Relaxed structures from a DFT study of an adlayer of CH3O on Al/Sc-terminated Al3Sc(111)

They can include metastable forms and reference structures, such as a clean host or a free molecule. Learned potentials proposed many of the starting structures, and made any amorphous part.

A slab (Al48C13H39O13Sc16), relaxed in rev-vdW-DF2 with the first 32 atoms held:
129
Lattice="11.5808 0 0 -5.7904 10.0292 0 0 0 25" pbc="T T F"
Sc 0 0 6
Al 2.895 0 6
Sc 5.79 0 6
Al 8.686 0 6
Al -1.448 2.507 6
Al 1.448 2.507 6
Al 4.343 2.507 6
Al 7.238 2.507 6
Sc -2.895 5.015 6
Al 0 5.015 6
Sc 2.895 5.015 6
Al 5.79 5.015 6
Al -4.343 7.522 6
Al -1.448 7.522 6
Al 1.448 7.522 6
Al 4.343 7.522 6
Al 1.448 0.836 8.364
Al 4.343 0.836 8.364
Al 7.238 0.836 8.364
Al 10.133 0.836 8.364
Sc 0 3.343 8.364
Al 2.895 3.343 8.364
Sc 5.79 3.343 8.364
Al 8.686 3.343 8.364
Al -1.448 5.85 8.364
Al 1.448 5.85 8.364
Al 4.343 5.85 8.364
Al 7.238 5.85 8.364
Sc -2.895 8.358 8.364
Al 0 8.358 8.364
Sc 2.895 8.358 8.364
Al 5.79 8.358 8.364
Sc 0.028 6.7 10.627
Sc 2.838 1.65 10.675
Al 1.522 4.243 10.702
Al 4.287 4.209 10.707
Al 7.266 4.234 10.673
Al -2.898 6.684 10.729
Al -4.396 9.219 10.747
Al -1.344 9.221 10.725
Al 1.473 9.18 10.734
Al 5.744 1.699 10.835
Sc 8.654 1.7 10.815
Al -1.431 4.201 10.763
Al 4.377 9.249 10.775
Al -0.005 1.739 10.872
Sc 5.814 6.708 10.894
Al 2.889 6.702 10.958
Al -1.463 7.462 12.821
Al 0.242 5.104 12.916
Al -2.76 9.876 12.917
Al 4.149 2.595 12.976
Al 5.684 4.857 13.032
Al 7.111 2.569 13.078
Al 4.369 7.606 13.133
Al 2.994 9.88 13.116
Al 10.063 2.571 13.19
Al 1.528 2.771 13.176
Sc 8.671 5.02 13.166
Sc 0.183 0.076 13.297
Sc 0.191 9.916 13.306
Al -4.23 7.591 13.582
O 4.165 0.889 14.1
O 9.946 0.942 14.278
O 6.793 1.53 14.579
O 1.09 1.647 14.643
O 9.472 3.647 14.636
O 5.125 5.099 14.789
O -3.583 6.272 14.799
Sc 2.991 5.036 14.894
O 3.599 7.222 14.939
O 6.471 8.64 14.913
O 0.15 8.605 14.964
Al 1.852 8.027 15.294
H -0.221 4.064 15.392
H -1.858 8.46 15.405
C 3.999 0.987 15.53
H 6.781 4.072 15.464
C 9.953 0.712 15.701
H 5.226 3.261 15.719
C -1.278 4.197 15.652
C 5.73 4.229 15.733
H 3.152 0.367 15.832
H 3.787 2.032 15.789
H -1.438 5.276 15.75
O 1.423 6.26 15.777
H -0.888 7.038 15.809
C -0.891 8.135 15.808
H 9.132 0.034 15.949
H 10.897 0.253 15.998
H 4.903 0.642 16.039
C 7.112 1.65 15.963
C 1.11 2.149 15.976
H 1.374 3.211 15.984
H 5.341 6.861 16
H 7.946 2.352 16.1
H 9.812 1.657 16.231
C 7.975 6.11 16.21
C 4.35 7.259 16.192
C -4.583 8.921 16.204
H -3.52 8.656 16.276
H 7.363 0.665 16.37
H 0.146 2.034 16.481
H 6.261 2.03 16.549
H 8.153 5.063 16.485
H 4.408 8.289 16.546
H -4.679 9.979 16.453
H 1.873 1.649 16.588
H -1.491 3.72 16.628
O 3.162 4.207 16.585
H 7.006 6.4 16.633
H 5.66 4.652 16.748
H -2.828 6.724 16.695
H -0.757 8.515 16.837
H 3.833 6.639 16.94
O 1.969 8.737 16.894
H 6.467 8.351 16.984
C 1.047 5.979 17.129
H 0.669 4.949 17.207
H 0.268 6.669 17.48
H 1.904 6.073 17.814
H 4.096 2.944 17.931
C 3.344 3.759 17.883
C 2.523 8.917 18.15
H 3.394 9.611 18.134
H 2.401 3.368 18.314
H 3.7 4.571 18.55
H 2.877 7.971 18.609
H 1.778 9.357 18.841

A slab (Al48C13H39O13Sc16), relaxed in rev-vdW-DF2 with the first 32 atoms held:
129
Lattice="11.5808 0 0 -5.7904 10.0292 0 0 0 25" pbc="T T F"
Sc 0 0 6
Al 2.895 0 6
Sc 5.79 0 6
Al 8.686 0 6
Al -1.448 2.507 6
Al 1.448 2.507 6
Al 4.343 2.507 6
Al 7.238 2.507 6
Sc -2.895 5.015 6
Al 0 5.015 6
Sc 2.895 5.015 6
Al 5.79 5.015 6
Al -4.343 7.522 6
Al -1.448 7.522 6
Al 1.448 7.522 6
Al 4.343 7.522 6
Al 1.448 0.836 8.364
Al 4.343 0.836 8.364
Al 7.238 0.836 8.364
Al 10.133 0.836 8.364
Sc 0 3.343 8.364
Al 2.895 3.343 8.364
Sc 5.79 3.343 8.364
Al 8.686 3.343 8.364
Al -1.448 5.85 8.364
Al 1.448 5.85 8.364
Al 4.343 5.85 8.364
Al 7.238 5.85 8.364
Sc -2.895 8.358 8.364
Al 0 8.358 8.364
Sc 2.895 8.358 8.364
Al 5.79 8.358 8.364
Sc 2.845 1.643 10.632
Al -1.472 4.223 10.689
Al 4.276 4.213 10.715
Al 7.266 4.2 10.702
Al -2.895 6.7 10.734
Sc 0.004 6.698 10.662
Al -1.353 9.223 10.736
Al 1.449 9.179 10.723
Al 0.003 1.689 10.772
Al 5.763 1.731 10.82
Sc 8.653 1.66 10.832
Al 1.504 4.255 10.757
Al -4.429 9.212 10.752
Al 4.349 9.209 10.801
Al 2.881 6.688 10.929
Sc 5.833 6.677 10.905
Al 4.158 2.563 12.92
Al -1.366 7.561 12.939
Al -2.829 9.919 12.882
Al -1.369 2.74 12.957
Al 0.157 5.09 13.009
Al 1.503 2.682 13.052
Al 5.761 4.768 13.078
Sc -2.864 5.128 13.093
Al 4.358 7.529 13.107
Sc 5.917 0.036 13.196
Al 2.955 9.911 13.172
Sc 0.033 0.078 13.286
Al 7.32 2.563 13.286
Al -4.209 7.617 13.577
O 4.064 0.917 14.12
O 8.923 3.259 14.336
O 1.124 1.496 14.494
Sc 3.051 4.902 14.478
O -0.304 8.292 14.498
O 9.865 0.574 14.57
O 6.667 1.499 14.668
O 1.104 5.992 14.658
Al 1.632 7.865 14.696
O 5.165 5.045 14.822
O -3.529 6.269 14.797
O 3.473 7.099 14.835
O 6.506 8.623 14.919
H -2.114 8.648 15.38
C 3.754 1.24 15.493
H 3.331 2.251 15.527
H 0.248 3.047 15.518
H -0.726 5.849 15.62
C 0.706 2.072 15.719
C 9.271 3.388 15.723
H 6.689 3.98 15.701
C -1.081 8.468 15.699
C 0.332 5.644 15.837
C 9.787 0.048 15.894
H 3.02 0.535 15.884
H 5.07 3.293 15.937
C 5.636 4.228 15.876
H -1.731 4.303 15.876
C 6.946 1.32 16.049
H 9.869 2.532 16.03
H 5.189 7.078 16.004
H 3.052 9.545 16.038
H 4.659 1.208 16.101
H 0.469 4.587 16.059
H 4.821 9.396 16.079
H -0.033 1.448 16.224
C 7.928 6.213 16.209
C 4.111 7.042 16.153
C -4.622 8.97 16.225
H 8.004 1.454 16.26
H 8.369 3.427 16.34
O 2.778 4.257 16.253
H -1.042 7.574 16.326
H -0.711 9.31 16.287
H 1.099 0.014 16.4
H 6.684 0.3 16.358
H 1.557 2.221 16.394
O 1.509 8.242 16.406
H -3.583 8.674 16.399
H 6.933 6.54 16.533
H 8.072 5.202 16.59
H 9.829 0.845 16.657
H 6.387 2.039 16.673
H 3.829 6.112 16.654
H 0.668 6.232 16.696
H -2.902 6.853 16.701
H 5.545 4.758 16.842
H 3.769 7.877 16.758
H 6.352 8.468 17.001
C 2.78 3.995 17.613
H 3.289 3.036 17.846
C 1.567 8.234 17.784
H 1.748 3.931 18.018
H 3.306 4.788 18.186
H 1.924 7.266 18.196
H 0.57 8.432 18.234
H 2.254 9.019 18.171

A slab (Al48C14H42O14Sc16), relaxed in rev-vdW-DF2 with the first 32 atoms held:
134
Lattice="11.5808 0 0 -5.7904 10.0292 0 0 0 25" pbc="T T F"
Sc 0 0 6
Al 2.895 0 6
Sc 5.79 0 6
Al 8.686 0 6
Al -1.448 2.507 6
Al 1.448 2.507 6
Al 4.343 2.507 6
Al 7.238 2.507 6
Sc -2.895 5.015 6
Al 0 5.015 6
Sc 2.895 5.015 6
Al 5.79 5.015 6
Al -4.343 7.522 6
Al -1.448 7.522 6
Al 1.448 7.522 6
Al 4.343 7.522 6
Al 1.448 0.836 8.364
Al 4.343 0.836 8.364
Al 7.238 0.836 8.364
Al 10.133 0.836 8.364
Sc 0 3.343 8.364
Al 2.895 3.343 8.364
Sc 5.79 3.343 8.364
Al 8.686 3.343 8.364
Al -1.448 5.85 8.364
Al 1.448 5.85 8.364
Al 4.343 5.85 8.364
Al 7.238 5.85 8.364
Sc -2.895 8.358 8.364
Al 0 8.358 8.364
Sc 2.895 8.358 8.364
Al 5.79 8.358 8.364
Sc 8.69 1.608 10.695
Al -1.48 4.196 10.679
Al 1.45 4.21 10.709
Al -2.876 6.632 10.729
Sc 0.012 6.678 10.665
Al 2.925 6.733 10.74
Al -4.394 9.167 10.737
Al -1.406 9.225 10.679
Al 1.421 9.21 10.73
Al -0.025 1.68 10.79
Sc 2.89 1.736 10.839
Al 4.379 4.199 10.773
Sc 5.82 6.666 10.798
Al 4.347 9.165 10.781
Al 5.828 1.742 10.885
Al 7.29 4.147 10.88
Al -2.829 9.869 12.847
Al 9.587 2.98 12.94
Al -1.471 7.512 12.888
Sc 2.931 5.122 13.031
Al 1.379 7.557 13.014
Al 8.619 0.127 13.147
Al 1.251 2.656 13.139
Al -0.127 5.004 13.095
Sc 0.001 9.969 13.109
Al -4.099 7.457 13.201
Sc 5.821 9.925 13.224
Al 6.377 5.128 13.315
Al 4.129 2.365 13.492
O 4.703 5.266 14.165
O 3.878 0.599 14.348
O 2.7 3.296 14.374
O 4.085 9.644 14.387
O 7.399 0.928 14.547
O 0.583 1.535 14.471
Al 7.342 2.878 14.455
H 4.867 7.316 14.482
H 3.219 6.679 14.632
O -4.776 8.532 14.639
O 5.458 2.645 14.814
C 4.298 6.449 14.841
O -0.297 5.513 14.974
H 10.359 1.836 15.458
Al 0.49 7.118 15.451
C 3.367 0.202 15.644
H -1.653 4.076 15.554
H 1.404 4.378 15.584
H -2.222 5.778 15.607
H 5.787 0.191 15.678
C 6.88 0.271 15.726
C -0.138 1.845 15.658
C 2.348 3.834 15.682
H -2.471 9.142 15.652
H 2.379 0.664 15.784
C -1.364 5.1 15.814
H 1.5 9.289 15.782
C 3.925 9.3 15.755
H 4.366 6.322 15.932
H 3.261 8.431 15.859
H 0.122 2.838 16.04
H 3.117 4.53 16.026
C -4.605 8.116 15.966
H -3.608 7.635 16.102
C 5.04 2.808 16.181
H 4.894 9.061 16.201
H 9.291 0.108 16.326
H 4.043 2.399 16.317
O 7.753 3.386 16.255
H 6.157 7.439 16.294
O -0.792 7.941 16.33
H 4.05 0.501 16.446
H 0.091 1.099 16.439
H 2.231 3.02 16.412
H 5.026 3.869 16.444
H 7.152 0.817 16.636
Sc 7.264 5.401 16.591
O 1.735 6.716 16.632
H -4.621 8.964 16.675
H 5.716 2.283 16.867
H -1.087 5.194 16.873
H 8.969 1.883 17.059
C 8.36 2.74 17.38
O 5.676 5.474 17.63
C -0.955 8.18 17.699
C 2.168 7.256 17.848
H 9.01 3.45 17.913
H 3.275 7.27 17.894
H -2.022 8.362 17.93
O -3.141 5.822 18.034
H 1.823 8.296 18.017
H -0.387 9.075 18.038
H 7.589 2.38 18.088
H -0.632 7.328 18.327
H 4.007 4.566 18.455
H 1.813 6.653 18.707
C 4.943 5.078 18.754
H 5.521 4.383 19.393
H 4.659 5.948 19.372
C -3.255 6.054 19.409
H 7.355 6.515 19.672
H -2.452 6.729 19.76
H 8.415 5.109 19.982

A slab (Al48C14H42O14Sc16), relaxed in rev-vdW-DF2 with the first 32 atoms held:
134
Lattice="11.5808 0 0 -5.7904 10.0292 0 0 0 25" pbc="T T F"
Sc 0 0 6
Al 2.895 0 6
Sc 5.79 0 6
Al 8.686 0 6
Al -1.448 2.507 6
Al 1.448 2.507 6
Al 4.343 2.507 6
Al 7.238 2.507 6
Sc -2.895 5.015 6
Al 0 5.015 6
Sc 2.895 5.015 6
Al 5.79 5.015 6
Al -4.343 7.522 6
Al -1.448 7.522 6
Al 1.448 7.522 6
Al 4.343 7.522 6
Al 1.448 0.836 8.364
Al 4.343 0.836 8.364
Al 7.238 0.836 8.364
Al 10.133 0.836 8.364
Sc 0 3.343 8.364
Al 2.895 3.343 8.364
Sc 5.79 3.343 8.364
Al 8.686 3.343 8.364
Al -1.448 5.85 8.364
Al 1.448 5.85 8.364
Al 4.343 5.85 8.364
Al 7.238 5.85 8.364
Sc -2.895 8.358 8.364
Al 0 8.358 8.364
Sc 2.895 8.358 8.364
Al 5.79 8.358 8.364
Al -1.478 4.168 10.648
Al 4.329 4.181 10.601
Al -0.018 1.706 10.687
Al -2.866 6.705 10.681
Al 2.872 6.691 10.652
Sc 5.773 6.67 10.723
Al -4.295 9.196 10.683
Al 4.314 9.173 10.702
Al 7.144 4.131 10.778
Al 1.362 4.152 10.756
Sc -0.017 6.643 10.832
Al -1.444 9.174 10.78
Al 1.382 9.206 10.812
Al 5.781 1.634 10.857
Sc 8.681 1.682 10.899
Sc 2.848 1.758 11.098
Sc 0.076 0.043 12.947
Sc 2.991 4.959 12.929
Al 7.288 7.419 12.894
Al 4.264 7.484 12.941
Sc -2.863 4.988 12.953
Al 1.588 7.493 12.993
Al -1.327 2.7 13.096
Al 4.808 2.862 13.093
Al -2.8 9.866 13.075
Al 2.937 9.873 13.128
Sc 0.005 9.905 13.467
Al -0.011 5.297 13.64
Al 1.955 2.361 13.969
Al 5.687 5.335 13.972
O -4.163 8.888 14.135
O 4.392 8.998 14.233
O 0.051 1.856 14.265
O 1.522 4.26 14.432
O 7.833 0.562 14.61
O 5.911 2.224 14.614
Al 7.829 2.528 14.569
O 7.374 4.484 14.58
H 3.317 5.265 15.038
H -2.619 5.842 14.97
C 2.346 4.892 15.447
C 8.109 5.336 15.487
O -0.391 5.83 15.511
C -3.883 8.667 15.538
O -0.581 8.839 15.49
H 10.169 1.322 15.649
C -0.329 1.472 15.615
O 2.449 1.857 15.615
H -2.949 8.107 15.629
C 4.394 8.474 15.585
O 5.297 5.797 15.657
H 5.213 7.766 15.664
H 4.232 0.617 15.816
H 4.35 2.858 15.838
H 3.464 7.915 15.763
H 0.208 0.56 15.894
C 5.433 2.723 15.902
H -1.098 3.911 15.856
H 1.835 5.759 15.876
H 7.453 6.116 15.869
H 1.844 8.979 15.914
C 7.781 0.027 15.955
H 6.89 8.094 16.001
H -3.788 9.645 16.016
H 5.914 3.675 16.119
O 8.42 2.608 16.227
H 2.61 4.161 16.215
H -0.07 2.261 16.323
H 8.522 4.735 16.292
H 4.495 9.279 16.317
C -0.564 4.698 16.403
C -1.164 9.804 16.394
H 8.694 0.274 16.499
H 6.953 0.494 16.485
Al -0.364 7.356 16.483
H 5.68 2.016 16.698
H 0.413 4.331 16.745
C 2.324 1.944 17.001
C 5.227 5.733 17.041
H -1.994 9.365 16.957
H 5.363 0.114 17.139
H 1.666 2.768 17.344
H -1.159 5.005 17.273
H 1.905 1.015 17.44
H 4.538 4.935 17.389
O 1.119 7.477 17.383
H 3.31 2.102 17.485
H 6.212 5.539 17.519
H 4.846 6.687 17.465
O -1.763 7.125 17.501
C 8.238 2.717 17.596
H 7.602 3.583 17.883
H 7.764 1.814 18.036
H 9.213 2.847 18.109
H 2.205 5.943 18.284
C 1.51 6.769 18.535
C -2.065 7.576 18.794
H -2.983 8.197 18.793
H 0.652 6.327 19.08
H 2.038 7.442 19.234
H -1.254 8.185 19.241
H -2.252 6.721 19.472

A slab (Al48C14H42O14Sc16), relaxed in rev-vdW-DF2 with the first 32 atoms held:
134
Lattice="11.5808 0 0 -5.7904 10.0292 0 0 0 25" pbc="T T F"
Sc 0 0 6
Al 2.895 0 6
Sc 5.79 0 6
Al 8.686 0 6
Al -1.448 2.507 6
Al 1.448 2.507 6
Al 4.343 2.507 6
Al 7.238 2.507 6
Sc -2.895 5.015 6
Al 0 5.015 6
Sc 2.895 5.015 6
Al 5.79 5.015 6
Al -4.343 7.522 6
Al -1.448 7.522 6
Al 1.448 7.522 6
Al 4.343 7.522 6
Al 1.448 0.836 8.364
Al 4.343 0.836 8.364
Al 7.238 0.836 8.364
Al 10.133 0.836 8.364
Sc 0 3.343 8.364
Al 2.895 3.343 8.364
Sc 5.79 3.343 8.364
Al 8.686 3.343 8.364
Al -1.448 5.85 8.364
Al 1.448 5.85 8.364
Al 4.343 5.85 8.364
Al 7.238 5.85 8.364
Sc -2.895 8.358 8.364
Al 0 8.358 8.364
Sc 2.895 8.358 8.364
Al 5.79 8.358 8.364
Al -1.5 4.256 10.634
Al -1.347 9.226 10.645
Al 1.421 4.248 10.732
Al -2.907 6.67 10.713
Sc 0 6.732 10.68
Al 2.869 6.686 10.746
Sc 5.804 6.665 10.682
Al -4.43 9.188 10.692
Al -0.039 1.663 10.812
Al 4.401 4.159 10.815
Al 7.294 4.175 10.771
Al 1.449 9.181 10.79
Al 4.368 9.227 10.754
Sc 8.653 1.615 10.88
Sc 2.876 1.724 10.867
Al 5.801 1.701 10.924
Al -2.887 9.71 12.713
Al -1.586 2.972 12.9
Al 4.246 7.461 12.852
Al -0.069 5.136 12.996
Al -1.632 7.3 12.995
Al 1.189 2.58 13.118
Sc 2.85 4.949 13.097
Al 5.889 5.127 13.057
Al 7.321 7.317 13.181
Al 7.413 2.38 13.27
Sc -0.039 9.801 13.271
Sc 5.753 9.994 13.331
Al 4.154 2.402 13.394
Al 2.868 9.729 13.457
O 6.049 3.461 14.06
O 4.496 5.98 14.17
O 1.305 5.93 14.339
O 7.352 0.971 14.52
O 8.799 3.483 14.467
O 4.646 1.079 14.571
O 0.811 1.55 14.646
O 6.678 8.468 14.572
O 3.31 3.442 14.743
Al 1.549 7.742 14.698
O 9.958 0.051 14.808
O -0.097 8.42 15.114
H -2.21 9.436 15.135
H 2.679 0.932 15.185
Sc -2.716 5.506 15.227
H 1.018 4.171 15.33
C 3.65 0.471 15.381
H 9.592 1.844 15.454
C 6.087 3.473 15.514
C 4.725 6.451 15.523
H 4.542 7.524 15.547
C 9.466 2.913 15.628
C 1.202 5.214 15.599
H -1.136 3.392 15.725
H 5.766 6.247 15.788
C 7.171 0.769 15.939
H 5.586 2.578 15.859
H 7.113 3.483 15.863
H 5.596 4.365 15.879
H -3.391 7.995 15.916
C -4.379 8.484 15.886
C 0.675 1.775 16.04
H 6.109 0.827 16.183
C 3.356 3.362 16.171
H 2.129 5.318 16.153
H 0.348 5.597 16.159
H 4.029 5.97 16.213
C 4.21 9.708 16.187
H 1.745 9.803 16.206
H 0.582 2.838 16.283
O 2.189 7.585 16.323
H -4.262 9.51 16.254
H -0.21 1.287 16.436
H 3.532 8.877 16.374
H 3.903 0.557 16.453
H 7.713 1.518 16.521
H 3.882 2.468 16.512
H 8.889 3.111 16.547
O 7.482 5.63 16.549
H -1.615 8.146 16.524
C -0.532 8.313 16.475
H 5.221 9.422 16.484
H 1.545 1.392 16.598
H 2.354 3.324 16.598
H 3.861 4.224 16.624
H 6.556 7.932 16.584
O -1.444 5.563 16.672
H 9.686 0.515 16.838
H -0.061 7.462 16.968
H -0.291 9.223 17.047
C 2.296 7.395 17.688
C 7.081 5.675 17.876
C -1.21 5.191 17.986
H 6.081 6.152 17.982
H 1.822 6.447 18.022
H 3.361 7.352 18.005
H -0.202 4.731 18.101
H 6.996 4.657 18.313
H 1.822 8.216 18.265
H -1.947 4.448 18.355
H 7.785 6.251 18.508
H -1.247 6.061 18.675

A slab (Al48C14H42O14Sc16), relaxed in rev-vdW-DF2 with the first 32 atoms held:
134
Lattice="11.5808 0 0 -5.7904 10.0292 0 0 0 25" pbc="T T F"
Sc 0 0 6
Al 2.895 0 6
Sc 5.79 0 6
Al 8.686 0 6
Al -1.448 2.507 6
Al 1.448 2.507 6
Al 4.343 2.507 6
Al 7.238 2.507 6
Sc -2.895 5.015 6
Al 0 5.015 6
Sc 2.895 5.015 6
Al 5.79 5.015 6
Al -4.343 7.522 6
Al -1.448 7.522 6
Al 1.448 7.522 6
Al 4.343 7.522 6
Al 1.448 0.836 8.364
Al 4.343 0.836 8.364
Al 7.238 0.836 8.364
Al 10.133 0.836 8.364
Sc 0 3.343 8.364
Al 2.895 3.343 8.364
Sc 5.79 3.343 8.364
Al 8.686 3.343 8.364
Al -1.448 5.85 8.364
Al 1.448 5.85 8.364
Al 4.343 5.85 8.364
Al 7.238 5.85 8.364
Sc -2.895 8.358 8.364
Al 0 8.358 8.364
Sc 2.895 8.358 8.364
Al 5.79 8.358 8.364
Al -1.528 4.215 10.689
Al 1.448 4.22 10.717
Sc -0.017 6.709 10.698
Al 2.88 6.663 10.662
Al -4.428 9.205 10.698
Al -1.394 9.22 10.667
Al 1.455 9.161 10.75
Al 0.007 1.63 10.77
Sc 8.646 1.613 10.794
Al 5.794 1.714 10.806
Sc 2.894 1.753 10.757
Al 4.408 4.179 10.79
Al -2.909 6.653 10.761
Sc 5.823 6.674 10.827
Al 4.382 9.233 10.753
Al 7.279 4.191 10.901
Al -2.957 9.925 12.691
Al 4.11 7.596 12.803
Al -1.394 2.647 12.851
Al 0.079 4.99 12.89
Sc 2.911 5.049 13.017
Al -1.486 7.619 12.976
Sc -0.016 9.987 13.056
Al 4.254 2.431 13.215
Al 7.368 2.41 13.193
Al 1.357 2.544 13.298
Al 5.826 5.23 13.299
Al 2.845 9.933 13.324
Sc 11.545 0.017 13.373
Al -4.216 7.624 13.375
Sc -2.575 5.205 13.573
O 5.916 3.385 14.064
O 1.267 5.866 14.244
Al 1.544 7.73 14.204
O 8.78 3.163 14.256
O 2.972 3.248 14.435
O 7.257 0.953 14.453
O 4.554 1.08 14.466
O 4.423 5.508 14.49
O 7.142 5.895 14.525
O -0.32 8.235 14.47
O 4.092 10.017 14.743
O 0.682 1.642 14.831
O -4.872 8.608 14.842
H -2.425 9.523 15.017
H 2.611 1.066 15.211
C 3.558 0.531 15.306
H 0.768 4.259 15.395
H 5.015 7.259 15.439
H 9.431 1.7 15.535
C 9.332 2.777 15.531
C 6.03 3.366 15.51
O -1.784 5.405 15.48
H -1.277 3.253 15.607
C 1.082 5.295 15.552
C 4.347 6.399 15.588
H 3.331 6.774 15.691
H -1.895 7.849 15.75
H 7.08 3.337 15.776
C -0.833 8.095 15.815
C 7.041 0.689 15.861
H 5.536 2.48 15.887
C 3.158 3.34 15.869
H 5.568 4.258 15.921
C 7.284 5.967 15.965
O 1.788 7.807 15.989
H 5.972 0.721 16.08
H 3.654 4.273 16.12
H 2.001 5.357 16.132
H 0.288 5.816 16.058
C 4.098 9.591 16.102
H 1.619 9.716 16.068
C 0.52 1.863 16.222
H 3.763 2.516 16.241
H -3.479 6.637 16.196
H 3.529 8.674 16.21
C -4.442 8.811 16.179
H -0.336 7.277 16.313
H 3.879 0.543 16.367
H 8.714 3.125 16.367
H 2.204 3.308 16.379
H 7.534 4.992 16.371
H 6.372 6.322 16.43
H -3.413 8.476 16.351
H -0.66 9.003 16.398
H 5.114 9.43 16.446
H -4.481 9.865 16.443
H 7.553 1.421 16.491
H 0.331 2.919 16.465
H 4.612 5.887 16.535
H -0.33 1.301 16.615
H 9.432 0.319 16.765
H 1.412 1.567 16.8
C -1.68 5.279 16.853
H 6.508 8.261 16.9
H -0.798 4.683 17.174
H -2.542 4.779 17.344
H -1.593 6.259 17.374
C 1.807 7.683 17.365
H 1.042 6.976 17.749
H 2.79 7.318 17.737
H 1.621 8.658 17.867
